Relaxed crystal structures

LaOsC2 (Cc), relaxed in r2SCAN:
{"group": "Cc", "cell": {"a": 5.637, "b": 5.643, "c": 7.773, "beta": 102.66}, "sites": [["La", "4a", 0, 0.0773, 0], ["Os", "4a", 0.0564, 0.4276, 0.7035], ["C", "4a", 0.3313, 0.1806, 0.7823], ["C", "4a", 0.4843, 0.08, 0.9369]]}

LaWC2 (Pnma), relaxed in r2SCAN:
{"group": "Pnma", "cell": {"a": 5.895, "b": 3.807, "c": 10.684}, "sites": [["La", "4c", 0.0811, 0.25, 0.1442], ["W", "4c", 0.4291, 0.25, 0.8995], ["C", "4c", 0.1393, 0.25, 0.7413], ["C", "4c", 0.6781, 0.25, 0.0467]]}

LaReC2 (Pnma), relaxed in r2SCAN:
{"group": "Pnma", "cell": {"a": 5.931, "b": 3.707, "c": 10.916}, "sites": [["La", "4c", 0.0788, 0.25, 0.1439], ["Re", "4c", 0.4418, 0.25, 0.9071], ["C", "4c", 0.1214, 0.25, 0.7333], ["C", "4c", 0.6852, 0.25, 0.0413]]}

LaReC2 (Cmcm), relaxed in r2SCAN:
{"group": "Cmcm", "cell": {"a": 3.44, "b": 12.453, "c": 5.9}, "sites": [["La", "4c", 0, 0.3596, 0.25], ["Re", "4c", 0, 0.0979, 0.25], ["C", "4a", 0, 0, 0], ["C", "4c", 0, 0.6802, 0.25]]}

LaWC2 (Cmcm), relaxed in r2SCAN:
{"group": "Cmcm", "cell": {"a": 3.447, "b": 12.626, "c": 5.968}, "sites": [["La", "4c", 0, 0.3652, 0.25], ["W", "4c", 0, 0.1009, 0.25], ["C", "4a", 0, 0, 0], ["C", "4c", 0, 0.6855, 0.25]]}

LaIrC2 (Amm2), relaxed in r2SCAN:
{"group": "Amm2", "cell": {"a": 3.924, "b": 4.663, "c": 6.646}, "sites": [["La", "2a", 0, 0, 0], ["Ir", "2b", 0.5, 0, 0.619], ["C", "4e", 0.5, 0.1465, 0.3151]]}

La2RuIrC4 (Pc), relaxed in r2SCAN:
{"group": "Pn", "cell": {"a": 5.622, "b": 5.629, "c": 7.822, "beta": 102.55}, "sites": [["La", "2a", 0, 0.8265, 0], ["La", "2a", 0.5016, 0.3281, -0.0005], ["Ir", "2a", 0.0596, 0.1737, 0.6957], ["Ru", "2a", 0.5628, 0.6758, 0.6979], ["C", "2a", 0.3367, 0.9269, 0.7794], ["C", "2a", 0.8373, 0.4298, 0.7819], ["C", "2a", 0.4853, 0.8322, 0.9283], ["C", "2a", 0.9868, 0.3332, 0.9305]]}

La2B3C5 (Amm2), relaxed in r2SCAN:
{"group": "Amm2", "cell": {"a": 4.056, "b": 7.474, "c": 7.523}, "sites": [["La", "4d", 0, 0.2528, 0.75], ["B", "2b", 0.5, 0, 0.6391], ["B", "4e", 0.5, 0.1418, -0.0047], ["C", "2b", 0.5, 0, 0.1601], ["C", "2b", 0.5, 0, 0.354], ["C", "2b", 0.5, 0, 0.8384], ["C", "4e", 0.5, 0.153, 0.4919]]}

La2W2C3 (C2/m), relaxed in r2SCAN:
{"group": "C2/m", "cell": {"a": 11.374, "b": 3.541, "c": 6.021, "beta": 103.9}, "sites": [["La", "4i", 0.3958, 0, 0.6642], ["W", "4i", 0.1554, 0, 0.8936], ["C", "4i", 0.2813, 0, 0.218], ["C", "2a", 0, 0, 0]]}

LaYW2C3 (Cm), relaxed in r2SCAN:
{"group": "Cm", "cell": {"a": 11.399, "b": 3.448, "c": 5.865, "beta": 105.32}, "sites": [["La", "2a", 0.393, 0, 0.66], ["Y", "2a", 0.6122, 0, 0.3168], ["W", "2a", 0.1539, 0, 0.8808], ["W", "2a", 0.8471, 0, 0.1075], ["C", "2a", 0.2731, 0, 0.2211], ["C", "2a", 0.7202, 0, 0.7587], ["C", "2a", 0.0033, 0, 0.0045]]}
